Relaxed structures from a DFT study of an adlayer of iPr-dad on Co/Si-terminated CoSi(100)

They can include metastable forms and reference structures, such as a clean host or a free molecule. Learned potentials proposed many of the starting structures, and made any amorphous part.

A slab (C24Co64H48N6Si64), relaxed in rev-vdW-DF2 with the first 64 atoms held:
206
Lattice="12.4992 0 0 0 12.4992 0 0 0 30" pbc="T T F"
Co 0 2.219 6
Co 6.25 2.219 6
Co 3.125 5.344 6
Co 9.374 5.344 6
Co 0 8.469 6
Co 6.25 8.469 6
Co 3.125 11.594 6
Co 9.374 11.594 6
Si 0.983 0 6.055
Si 7.232 0 6.055
Si 4.107 3.125 6.055
Si 10.357 3.125 6.055
Si 0.983 6.25 6.055
Si 7.232 6.25 6.055
Si 4.107 9.374 6.055
Si 10.357 9.374 6.055
Si 4.687 0.58 6.874
Si 10.937 0.58 6.874
Co 2.468 1.562 6.929
Co 8.718 1.562 6.929
Si 1.562 3.704 6.874
Si 7.812 3.704 6.874
Co 5.593 4.687 6.929
Co 11.842 4.687 6.929
Si 4.687 6.829 6.874
Si 10.937 6.829 6.874
Co 2.468 7.812 6.929
Co 8.718 7.812 6.929
Si 1.562 9.954 6.874
Si 7.812 9.954 6.874
Co 5.593 10.937 6.929
Co 11.842 10.937 6.929
Co 4.687 2.468 8.21
Co 10.937 2.468 8.21
Co 1.562 5.593 8.21
Co 7.812 5.593 8.21
Co 4.687 8.718 8.21
Co 10.937 8.718 8.21
Co 1.562 11.842 8.21
Co 7.812 11.842 8.21
Si 0.58 1.562 8.264
Si 6.829 1.562 8.264
Si 3.704 4.687 8.264
Si 9.954 4.687 8.264
Si 0.58 7.812 8.264
Si 6.829 7.812 8.264
Si 3.704 10.937 8.264
Si 9.954 10.937 8.264
Co 5.344 0 9.139
Co 11.594 0 9.139
Si 3.125 0.983 9.084
Si 9.374 0.983 9.084
Co 2.219 3.125 9.139
Co 8.469 3.125 9.139
Si 0 4.107 9.084
Si 6.25 4.107 9.084
Co 5.344 6.25 9.139
Co 11.594 6.25 9.139
Si 3.125 7.232 9.084
Si 9.374 7.232 9.084
Co 2.219 9.374 9.139
Co 8.469 9.374 9.139
Si 0 10.357 9.084
Si 6.25 10.357 9.084
Co 0.013 2.23 10.419
Co 6.259 2.225 10.422
Co 3.147 5.338 10.403
Co 9.377 5.329 10.447
Co 0.016 8.468 10.403
Co 6.257 8.48 10.43
Co 3.13 11.577 10.416
Co 9.365 11.579 10.449
Si 4.12 3.136 10.474
Si 10.356 3.131 10.503
Si 0.993 6.247 10.457
Si 7.24 6.221 10.523
Si 4.113 9.39 10.485
Si 10.348 9.373 10.475
Si 0.979 12.49 10.482
Si 7.227 12.473 10.521
Si 4.67 0.572 11.298
Si 10.961 0.577 11.272
Co 2.473 1.535 11.286
Si 1.571 3.688 11.282
Si 7.846 3.699 11.332
Si 4.695 6.831 11.297
Si 10.96 6.811 11.296
Co 2.494 7.791 11.285
Si 1.568 9.917 11.315
Si 7.834 9.948 11.332
Co 11.843 10.909 11.31
Co 8.747 1.504 11.35
Co 5.64 4.685 11.371
Co 11.845 4.71 11.355
Co 8.739 7.735 11.369
Co 5.604 10.936 11.397
Co 1.626 5.602 12.548
Co 10.979 8.722 12.537
Co 4.687 2.508 12.586
Co 10.992 2.499 12.608
Co 4.674 8.759 12.617
Co 1.572 11.806 12.583
Si 6.77 1.577 12.667
Si 3.713 4.674 12.737
Si 0.589 7.786 12.702
Si 6.779 7.837 12.692
Co 7.872 5.608 12.802
Si 3.64 10.864 12.79
Si 9.969 10.894 12.845
Co 7.811 11.878 12.783
Si 0.627 1.55 12.859
Si 10.019 4.645 12.896
Si 3.152 0.939 13.433
Co 8.398 3.009 13.443
Co 2.216 3.083 13.395
Si 0.125 4.052 13.441
Co 8.418 9.273 13.428
Co 11.617 12.464 13.362
Si 9.59 0.929 13.483
Co 5.321 6.221 13.488
Si 3.198 7.142 13.453
Si 9.637 7.184 13.523
Si 0.023 10.323 13.526
Co 5.267 12.481 13.496
Si 6.31 3.967 13.564
Co 11.739 6.207 13.612
Co 2.151 9.15 13.558
Si 6.304 10.231 13.572
C 7.859 6.165 14.797
C 7.789 12.49 14.773
N 8.566 1.222 14.928
N 8.628 7.385 14.988
C 6.359 0.002 15.148
N 5.741 4.994 15.067
C 6.43 6.215 15.131
N 5.723 11.251 15.069
N 12.439 9.821 15.196
H 8.348 5.304 15.286
C 1.083 8.921 15.32
H 8.309 11.663 15.28
H 12.086 0.086 15.42
H 3.291 3.569 15.492
N 12.392 6.639 15.479
H 4.725 2.542 15.64
H 4.033 9.038 15.554
H 11.254 3.868 15.715
H 8.963 9.877 15.717
H 2.963 11.405 15.689
H 10.132 5.224 15.877
H 6.107 6.915 15.905
C 0.727 7.578 15.862
H 6.029 0.644 15.978
H 1.861 9.341 15.985
H 10.001 2.093 16.138
C 4.17 3.355 16.13
H 7.95 3.534 16.124
H 1.211 4.269 16.056
H 10.813 10.655 16.136
H 3.539 6.17 16.248
H 5.656 8.81 16.224
C 9.002 1.645 16.285
C 5.032 4.591 16.32
C 9.077 7.816 16.347
H 10.183 7.773 16.335
C 11.901 10.592 16.317
C 4.964 10.861 16.305
C 12.427 12.036 16.333
H 1.025 12.071 16.337
C 10.971 4.713 16.36
C 4.715 9.363 16.352
H 3.85 0.24 16.465
C 3.676 11.653 16.49
C 12.139 5.65 16.607
C 8.662 9.263 16.585
H 7.571 9.345 16.693
C 8.066 2.713 16.848
H 1.234 7.384 16.825
C 0.872 4.819 16.948
H 9.76 12.182 16.891
H 7.068 2.291 17.046
H 5.852 4.319 17.014
C 4.249 5.732 16.966
H 3.806 3.006 17.11
H 5.65 11.112 17.137
H 12.046 0.1 17.201
C 9.127 0.489 17.279
H 10.637 4.305 17.328
H 1.697 5.435 17.315
H 4.898 6.531 17.347
H 4.281 9.094 17.329
H 8.762 5.881 17.37
H 8.142 0.065 17.529
H 11.876 6.274 17.482
C 8.558 6.951 17.498
H 9.137 9.669 17.493
H 3.224 11.4 17.462
H 7.473 7.079 17.635
H 0.618 4.085 17.729
H 11.721 8.887 17.669
C 12.113 9.915 17.67
H 8.459 3.119 17.795
H 3.692 5.333 17.825
H 0.681 9.876 17.939
H 9.578 0.862 18.212
H 9.047 7.278 18.429
H 11.59 10.482 18.456

A slab (C24Co64H48N6Si64), relaxed in rev-vdW-DF2 with the first 64 atoms held:
206
Lattice="12.4992 0 0 0 12.4992 0 0 0 30" pbc="T T F"
Co 0 2.219 6
Co 6.25 2.219 6
Co 3.125 5.344 6
Co 9.374 5.344 6
Co 0 8.469 6
Co 6.25 8.469 6
Co 3.125 11.594 6
Co 9.374 11.594 6
Si 0.983 0 6.055
Si 7.232 0 6.055
Si 4.107 3.125 6.055
Si 10.357 3.125 6.055
Si 0.983 6.25 6.055
Si 7.232 6.25 6.055
Si 4.107 9.374 6.055
Si 10.357 9.374 6.055
Si 4.687 0.58 6.874
Si 10.937 0.58 6.874
Co 2.468 1.562 6.929
Co 8.718 1.562 6.929
Si 1.562 3.704 6.874
Si 7.812 3.704 6.874
Co 5.593 4.687 6.929
Co 11.842 4.687 6.929
Si 4.687 6.829 6.874
Si 10.937 6.829 6.874
Co 2.468 7.812 6.929
Co 8.718 7.812 6.929
Si 1.562 9.954 6.874
Si 7.812 9.954 6.874
Co 5.593 10.937 6.929
Co 11.842 10.937 6.929
Co 4.687 2.468 8.21
Co 10.937 2.468 8.21
Co 1.562 5.593 8.21
Co 7.812 5.593 8.21
Co 4.687 8.718 8.21
Co 10.937 8.718 8.21
Co 1.562 11.842 8.21
Co 7.812 11.842 8.21
Si 0.58 1.562 8.264
Si 6.829 1.562 8.264
Si 3.704 4.687 8.264
Si 9.954 4.687 8.264
Si 0.58 7.812 8.264
Si 6.829 7.812 8.264
Si 3.704 10.937 8.264
Si 9.954 10.937 8.264
Co 5.344 0 9.139
Co 11.594 0 9.139
Si 3.125 0.983 9.084
Si 9.374 0.983 9.084
Co 2.219 3.125 9.139
Co 8.469 3.125 9.139
Si 0 4.107 9.084
Si 6.25 4.107 9.084
Co 5.344 6.25 9.139
Co 11.594 6.25 9.139
Si 3.125 7.232 9.084
Si 9.374 7.232 9.084
Co 2.219 9.374 9.139
Co 8.469 9.374 9.139
Si 0 10.357 9.084
Si 6.25 10.357 9.084
Co 0.011 2.211 10.414
Co 6.259 2.229 10.422
Co 3.135 5.346 10.413
Co 9.37 5.324 10.443
Co 0.023 8.473 10.409
Co 6.255 8.484 10.426
Co 3.133 11.585 10.414
Si 4.118 3.142 10.479
Si 10.35 3.107 10.488
Si 7.232 6.224 10.516
Si 0.989 6.256 10.481
Si 4.111 9.393 10.484
Si 10.355 9.368 10.489
Co 9.369 11.575 10.45
Si 0.979 12.489 10.481
Si 7.233 12.47 10.523
Si 4.677 0.586 11.294
Si 10.959 0.557 11.285
Co 2.476 1.545 11.285
Si 1.563 3.695 11.284
Si 7.836 3.698 11.332
Co 11.859 4.646 11.291
Si 4.679 6.839 11.302
Si 10.972 6.804 11.26
Co 2.483 7.808 11.312
Co 8.741 7.752 11.342
Si 1.564 9.925 11.326
Si 7.841 9.947 11.339
Co 11.847 10.895 11.335
Co 8.744 1.497 11.36
Co 5.629 4.691 11.378
Co 5.616 10.94 11.386
Co 4.695 2.526 12.597
Co 10.983 2.486 12.594
Co 1.606 5.616 12.588
Co 11.003 8.707 12.568
Co 4.684 8.773 12.611
Co 1.576 11.833 12.574
Si 6.777 1.585 12.673
Si 3.703 4.693 12.746
Si 6.779 7.838 12.669
Si 0.621 1.548 12.835
Si 9.979 4.623 12.835
Co 7.828 5.613 12.784
Si 0.626 7.802 12.845
Si 3.661 10.911 12.757
Co 7.829 11.853 12.788
Si 9.979 10.867 12.869
Si 3.163 0.95 13.43
Co 8.401 3.016 13.445
Co 2.207 3.088 13.397
Si 0.102 4.042 13.435
Co 11.641 6.158 13.36
Si 9.605 7.134 13.427
Co 11.621 12.453 13.378
Co 5.288 0.006 13.478
Si 9.59 0.926 13.516
Co 5.318 6.242 13.484
Si 3.194 7.205 13.498
Co 8.403 9.244 13.477
Si 6.311 3.987 13.594
Co 2.204 9.263 13.551
Si 6.301 10.222 13.567
Si 0.046 10.285 13.582
C 7.856 6.254 14.8
C 7.773 12.44 14.778
N 8.533 1.177 14.95
N 8.659 7.483 14.899
N 5.669 11.262 15.023
N 5.748 5.053 15.075
C 6.417 6.288 15.141
C 6.349 12.467 15.178
H 11.902 0.255 15.302
H 8.363 5.425 15.319
N 0.037 9.963 15.308
H 8.3 11.604 15.28
H 3.27 3.617 15.351
C 1.42 9.53 15.44
H 3.933 10.244 15.448
H 9.57 3.558 15.639
H 2.093 10.352 15.742
H 4.678 2.635 15.812
H 10.296 8.364 15.804
H 6.066 6.976 15.924
H 6.026 0.62 15.999
H 1.213 4.843 16.023
C 4.674 10.813 16.032
H 3.568 0.199 16.079
H 10.768 2.345 16.132
C 4.061 3.495 16.115
H 10.826 10.766 16.125
H 0.954 12.355 16.105
H 10.455 5.917 16.232
C 9.399 7.817 16.157
C 1.71 8.332 16.24
C 12.361 12.271 16.209
C 8.696 1.695 16.331
C 4.903 4.75 16.27
C 11.915 10.807 16.332
C 9.779 2.762 16.375
H 4.236 5.622 16.411
H 2.795 8.225 16.48
H 5.794 9.009 16.459
H 8.236 9.613 16.497
H 7.732 2.18 16.588
N 0.871 7.461 16.67
C 3.976 11.947 16.773
C 9.887 6.58 16.904
C 5.344 9.85 17.005
H 9.842 0.009 17.11
H 12.041 0.388 17.065
H 3.57 3.264 17.073
C 0.913 5.036 17.064
H 12.315 4.986 17.113
C 8.592 8.737 17.062
C 8.945 0.591 17.362
H 9.823 3.22 17.375
H 6.489 3.749 17.374
H 9.057 6.013 17.356
H 3.141 11.532 17.356
H 8.098 12.394 17.439
C 5.815 4.612 17.495
C 1.406 6.407 17.524
H 2.522 6.413 17.482
H 7.718 8.216 17.485
H 4.652 12.45 17.484
H 6.135 10.354 17.582
H 1.325 4.237 17.702
H 6.431 5.509 17.653
H 10.57 6.896 17.706
H 4.599 9.45 17.711
C 12.151 10.281 17.748
H 11.863 9.225 17.823
H 9.215 9.087 17.899
H 0.715 10.356 18.029
H 9.096 1.046 18.353
H 5.207 4.449 18.397
H 11.569 10.876 18.47
C 1.001 6.678 18.977
H 12.403 6.692 19.074
H 1.385 7.653 19.315
H 1.395 5.896 19.643

A slab (C32Co64H64N8Si64), relaxed in rev-vdW-DF2 with the first 64 atoms held:
232
Lattice="12.4992 0 0 0 12.4992 0 0 0 30" pbc="T T F"
Co 0 2.219 6
Co 6.25 2.219 6
Co 3.125 5.344 6
Co 9.374 5.344 6
Co 0 8.469 6
Co 6.25 8.469 6
Co 3.125 11.594 6
Co 9.374 11.594 6
Si 0.983 0 6.055
Si 7.232 0 6.055
Si 4.107 3.125 6.055
Si 10.357 3.125 6.055
Si 0.983 6.25 6.055
Si 7.232 6.25 6.055
Si 4.107 9.374 6.055
Si 10.357 9.374 6.055
Si 4.687 0.58 6.874
Si 10.937 0.58 6.874
Co 2.468 1.562 6.929
Co 8.718 1.562 6.929
Si 1.562 3.704 6.874
Si 7.812 3.704 6.874
Co 5.593 4.687 6.929
Co 11.842 4.687 6.929
Si 4.687 6.829 6.874
Si 10.937 6.829 6.874
Co 2.468 7.812 6.929
Co 8.718 7.812 6.929
Si 1.562 9.954 6.874
Si 7.812 9.954 6.874
Co 5.593 10.937 6.929
Co 11.842 10.937 6.929
Co 4.687 2.468 8.21
Co 10.937 2.468 8.21
Co 1.562 5.593 8.21
Co 7.812 5.593 8.21
Co 4.687 8.718 8.21
Co 10.937 8.718 8.21
Co 1.562 11.842 8.21
Co 7.812 11.842 8.21
Si 0.58 1.562 8.264
Si 6.829 1.562 8.264
Si 3.704 4.687 8.264
Si 9.954 4.687 8.264
Si 0.58 7.812 8.264
Si 6.829 7.812 8.264
Si 3.704 10.937 8.264
Si 9.954 10.937 8.264
Co 5.344 0 9.139
Co 11.594 0 9.139
Si 3.125 0.983 9.084
Si 9.374 0.983 9.084
Co 2.219 3.125 9.139
Co 8.469 3.125 9.139
Si 0 4.107 9.084
Si 6.25 4.107 9.084
Co 5.344 6.25 9.139
Co 11.594 6.25 9.139
Si 3.125 7.232 9.084
Si 9.374 7.232 9.084
Co 2.219 9.374 9.139
Co 8.469 9.374 9.139
Si 0 10.357 9.084
Si 6.25 10.357 9.084
Co 0.016 2.209 10.397
Co 6.246 2.225 10.408
Co 3.114 5.34 10.438
Co 9.372 5.332 10.436
Co 0.009 8.464 10.428
Co 6.256 8.476 10.436
Co 3.124 11.591 10.415
Co 9.367 11.57 10.443
Si 4.107 3.146 10.463
Si 10.354 3.117 10.467
Si 0.98 6.25 10.518
Si 7.233 6.237 10.516
Si 4.104 9.374 10.51
Si 10.354 9.364 10.505
Si 0.983 12.48 10.488
Si 7.233 12.472 10.51
Si 10.954 0.548 11.261
Si 4.665 0.585 11.276
Co 8.75 1.507 11.325
Co 2.462 1.573 11.319
Si 1.549 3.7 11.316
Si 7.832 3.693 11.296
Co 5.628 4.678 11.349
Co 11.859 4.657 11.284
Si 4.698 6.832 11.311
Si 10.949 6.821 11.277
Si 1.56 9.931 11.296
Si 7.83 9.958 11.308
Co 11.866 10.897 11.327
Co 2.502 7.747 11.37
Co 8.748 7.736 11.373
Co 5.624 10.93 11.37
Si 6.762 1.595 12.628
Co 4.657 2.517 12.583
Co 10.982 2.471 12.563
Co 10.989 8.739 12.621
Co 4.713 8.755 12.644
Co 1.585 11.843 12.619
Si 0.604 1.508 12.726
Si 3.719 4.686 12.726
Co 1.588 5.548 12.721
Si 6.81 7.83 12.733
Si 9.971 4.65 12.808
Co 7.836 5.548 12.751
Si 0.604 7.872 12.815
Si 3.702 10.943 12.777
Si 10.003 10.906 12.822
Co 7.865 11.916 12.776
Co 11.636 6.186 13.339
Co 5.304 0.01 13.421
Co 8.388 3.003 13.409
Co 8.45 9.321 13.352
Co 2.232 9.351 13.354
Co 11.611 12.448 13.376
Si 3.175 0.945 13.46
Si 9.573 0.963 13.482
Co 2.21 3.064 13.534
Si 6.275 3.929 13.544
Si 12.387 4 13.462
Co 5.392 6.162 13.454
Si 9.587 7.193 13.544
Si 6.346 10.237 13.539
Si 3.292 7.228 13.659
Si 0.114 10.29 13.685
C 7.816 0.045 14.758
C 1.684 5.675 14.792
C 7.92 5.929 14.798
N 8.514 1.319 14.925
N 0.857 3.422 14.95
N 5.744 11.311 14.968
C 6.381 0.048 15.066
C 1.947 4.254 15.141
N 5.776 4.906 15.083
C 6.493 6.11 15.111
N 8.834 6.979 15.135
H 8.275 4.968 15.215
H 0.674 5.962 15.171
N 2.671 6.603 15.214
H 11.724 0.227 15.253
H 8.336 11.745 15.326
H 10.334 10.528 15.363
H 4.236 2.71 15.46
H 9.858 3.506 15.595
N 12.353 10.32 15.618
H 1.471 0.687 15.675
H 11.988 2.099 15.695
H 4.192 10.174 15.728
H 5.998 0.715 15.84
H 11.454 6.463 15.837
H 6.205 6.849 15.867
H 1.864 9.986 15.867
H 3.724 0.182 16.035
H 2.561 4.042 16.02
H 11.106 8.187 15.971
H 10.177 0.309 16.149
C 0.412 2.555 16.072
H 7.471 2.655 16.118
H 4.357 8.255 16.065
C 11.065 10.837 16.133
C 4.928 10.889 16.128
C 11.162 12.346 16.145
C 8.375 2.031 16.231
C 5.057 4.544 16.337
C 1.418 1.475 16.44
C 4.728 3.063 16.377
H 4.136 5.151 16.354
C 10.917 7.214 16.444
H 1.72 8.091 16.352
C 0.934 10.249 16.394
H 5.649 2.481 16.518
C 9.547 2.956 16.498
C 9.441 6.851 16.471
C 2.472 7.29 16.495
H 2.418 1.905 16.564
H 6.346 9.311 16.638
H 9.386 5.778 16.741
C 4.184 12.033 16.795
H 10.399 2.376 16.863
C 3.788 7.902 16.936
H 11.733 0.191 17.02
H 11.96 4.274 17.044
C 5.883 10.194 17.102
H 4.087 2.858 17.249
H 8.479 8.651 17.212
C 0.104 3.418 17.297
H 9.28 3.682 17.282
H 4.843 0.144 17.433
H 7.34 0.431 17.365
H 1.144 1.01 17.4
H 0.935 5.998 17.382
H 9.412 10.372 17.415
H 6.689 10.889 17.39
H 3.399 11.613 17.433
C 8.158 1.151 17.474
H 6.897 4.405 17.503
H 4.401 7.154 17.46
H 11.349 7.211 17.458
C 8.619 7.608 17.516
C 10.508 10.368 17.491
C 5.896 4.861 17.583
C 1.922 6.409 17.616
H 7.625 7.158 17.623
H 3.597 8.739 17.619
H 1.034 3.797 17.743
H 9.063 0.6 17.765
H 6.023 5.934 17.763
H 10.826 9.363 17.779
C 1.002 10.515 17.798
H 2.607 5.577 17.855
H 5.359 9.883 18.016
H 12.091 2.817 18.063
H 7.9 1.819 18.312
H 0.124 10.956 18.288
H 10.765 11.059 18.306
H 5.399 4.434 18.468
H 1.824 7.031 18.519
H 9.11 7.583 18.503
N 2.061 10.261 18.515
H 3.023 12.478 19.77
C 1.985 10.564 19.932
H 4.091 11.085 20.07
H 1.012 11.047 20.181
C 3.114 11.527 20.316
H 1.26 8.581 20.472
H 3.035 8.744 20.487
C 2.09 9.256 20.725
H 3.087 11.741 21.395
H 2.061 9.454 21.807

A slab (C32Co64H64N8Si64), relaxed in rev-vdW-DF2 with the first 64 atoms held:
232
Lattice="12.4992 0 0 0 12.4992 0 0 0 30" pbc="T T F"
Co 0 2.219 6
Co 6.25 2.219 6
Co 3.125 5.344 6
Co 9.374 5.344 6
Co 0 8.469 6
Co 6.25 8.469 6
Co 3.125 11.594 6
Co 9.374 11.594 6
Si 0.983 0 6.055
Si 7.232 0 6.055
Si 4.107 3.125 6.055
Si 10.357 3.125 6.055
Si 0.983 6.25 6.055
Si 7.232 6.25 6.055
Si 4.107 9.374 6.055
Si 10.357 9.374 6.055
Si 4.687 0.58 6.874
Si 10.937 0.58 6.874
Co 2.468 1.562 6.929
Co 8.718 1.562 6.929
Si 1.562 3.704 6.874
Si 7.812 3.704 6.874
Co 5.593 4.687 6.929
Co 11.842 4.687 6.929
Si 4.687 6.829 6.874
Si 10.937 6.829 6.874
Co 2.468 7.812 6.929
Co 8.718 7.812 6.929
Si 1.562 9.954 6.874
Si 7.812 9.954 6.874
Co 5.593 10.937 6.929
Co 11.842 10.937 6.929
Co 4.687 2.468 8.21
Co 10.937 2.468 8.21
Co 1.562 5.593 8.21
Co 7.812 5.593 8.21
Co 4.687 8.718 8.21
Co 10.937 8.718 8.21
Co 1.562 11.842 8.21
Co 7.812 11.842 8.21
Si 0.58 1.562 8.264
Si 6.829 1.562 8.264
Si 3.704 4.687 8.264
Si 9.954 4.687 8.264
Si 0.58 7.812 8.264
Si 6.829 7.812 8.264
Si 3.704 10.937 8.264
Si 9.954 10.937 8.264
Co 5.344 0 9.139
Co 11.594 0 9.139
Si 3.125 0.983 9.084
Si 9.374 0.983 9.084
Co 2.219 3.125 9.139
Co 8.469 3.125 9.139
Si 0 4.107 9.084
Si 6.25 4.107 9.084
Co 5.344 6.25 9.139
Co 11.594 6.25 9.139
Si 3.125 7.232 9.084
Si 9.374 7.232 9.084
Co 2.219 9.374 9.139
Co 8.469 9.374 9.139
Si 0 10.357 9.084
Si 6.25 10.357 9.084
Co 0.011 2.224 10.407
Co 6.259 2.206 10.399
Si 4.112 3.122 10.436
Co 9.391 5.337 10.439
Co 3.116 5.352 10.426
Co 0.011 8.462 10.432
Co 6.265 8.475 10.432
Co 3.122 11.587 10.407
Co 9.374 11.582 10.444
Si 10.365 3.131 10.497
Si 0.98 6.259 10.532
Si 7.243 6.253 10.483
Si 4.112 9.375 10.477
Si 10.353 9.354 10.515
Si 0.979 12.486 10.477
Si 7.241 12.48 10.504
Si 4.668 0.561 11.269
Si 10.969 0.577 11.28
Co 8.766 1.524 11.35
Co 2.456 1.564 11.309
Si 1.546 3.717 11.32
Si 7.829 3.679 11.304
Co 5.635 4.661 11.263
Co 11.885 4.67 11.331
Si 4.689 6.813 11.326
Si 10.932 6.809 11.312
Si 1.552 9.924 11.327
Si 7.83 9.943 11.323
Co 11.847 10.9 11.335
Co 2.477 7.805 11.356
Co 8.721 7.776 11.363
Co 5.61 10.93 11.355
Co 4.68 2.462 12.54
Si 6.773 1.59 12.635
Co 11.02 2.538 12.628
Si 3.772 4.58 12.626
Co 7.808 5.568 12.607
Co 10.953 8.682 12.632
Co 4.742 8.755 12.597
Co 1.565 11.825 12.579
Si 3.666 10.912 12.743
Co 7.838 11.883 12.732
Si 0.608 1.533 12.752
Si 9.93 4.667 12.848
Co 1.687 5.605 12.771
Si 6.826 7.724 12.822
Si 9.991 10.915 12.805
Si 0.597 7.831 12.892
Si 3.176 0.903 13.447
Co 11.565 6.199 13.411
Co 8.44 9.298 13.445
Co 5.296 12.482 13.432
Co 11.618 12.458 13.406
Si 9.61 0.959 13.476
Co 2.277 3.014 13.472
Co 8.35 3.013 13.493
Si 6.279 4.018 13.484
Co 5.272 6.059 13.477
Si 6.305 10.242 13.511
Si 0.029 4.108 13.573
Si 3.237 7.404 13.56
Co 2.191 9.334 13.559
Si 0.01 10.274 13.638
Si 9.407 7.11 13.667
C 7.78 0.007 14.692
C 2.427 5.621 14.755
N 8.512 1.261 14.87
N 3.769 6.261 14.861
N 1.148 3.568 15.009
C 2.399 4.183 15.048
N 5.723 11.293 15.01
C 6.365 0.029 15.098
H 11.452 0.122 15.188
H 8.062 9.388 15.178
H 9.941 9.527 15.213
H 8.323 11.709 15.224
H 8.31 4.938 15.361
H 1.715 6.184 15.39
N 0.093 9.991 15.404
C 1.512 9.684 15.49
H 2.146 10.593 15.521
N 8.946 6.891 15.555
H 5.313 8.326 15.603
H 0.73 0.06 15.681
H 9.735 3.502 15.651
H 6.317 6.865 15.667
H 3.09 3.786 15.793
C 9.027 9.345 15.79
H 4.292 10.029 15.792
H 3.262 12.304 15.818
H 6.046 0.704 15.902
H 12.432 2.211 15.945
C 12.201 12.351 16.001
C 8.475 5.759 16.066
H 10.733 2.139 16.15
C 4.263 6.533 16.236
C 5.5 7.407 16.171
C 4.873 10.889 16.159
H 2.427 1.615 16.315
C 8.651 1.723 16.276
C 0.697 2.924 16.261
C 9.812 2.679 16.377
C 12.024 10.901 16.414
H 7.725 2.269 16.53
H 5.235 4.588 16.499
C 9.092 8.015 16.506
H 8.9 10.166 16.512
H 10.944 10.698 16.456
H 11.781 4.557 16.612
C 1.94 8.805 16.581
C 3.906 11.962 16.638
H 3.464 7.076 16.748
H 11.27 7.994 16.691
H 11.933 0.533 16.823
H 2.99 9.002 16.88
C 1.796 2.182 17.012
C 4.571 5.275 17.048
H 6.578 9.799 17.004
H 4.429 0.336 17.06
C 0.084 4.018 17.138
H 9.725 12.479 17.051
H 5.827 7.659 17.192
N 1.214 7.96 17.227
H 8.219 7.974 17.179
C 8.838 0.586 17.287
C 10.373 7.871 17.317
C 5.775 10.473 17.326
H 7.969 12.416 17.343
H 9.87 3.108 17.384
H 0.86 4.75 17.41
H 3.663 4.741 17.357
C 8.112 5.524 17.434
H 3.268 11.546 17.432
H 2.436 2.868 17.589
H 1.348 1.476 17.727
N 7.67 4.364 17.82
H 10.419 6.881 17.794
C 0.052 10.738 17.843
H 6.229 11.364 17.785
H 1.124 10.985 17.912
H 5.092 5.577 17.969
H 12.175 3.589 18.066
H 2.147 6.308 18.108
H 10.402 8.633 18.113
H 5.182 9.963 18.1
H 8.198 6.349 18.165
H 12.415 9.718 18.213
H 8.985 1.025 18.286
C 1.749 7.295 18.423
H 12.005 11.437 18.497
H 3.787 8.14 18.587
H 5.419 3.303 18.854
H 12.296 6.446 18.868
H 6.755 2.149 19.074
C 7.357 4.225 19.236
C 2.866 8.032 19.176
C 6.335 3.104 19.427
C 0.587 7.008 19.38
H 2.528 9.04 19.47
H 6.932 5.176 19.63
H 9.103 2.996 19.673
H 0.151 7.947 19.755
H 9.376 4.744 19.899
C 8.643 3.932 20.026
H 3.127 7.478 20.09
H 0.933 6.421 20.245
H 6.067 2.995 20.488
H 8.422 3.826 21.099
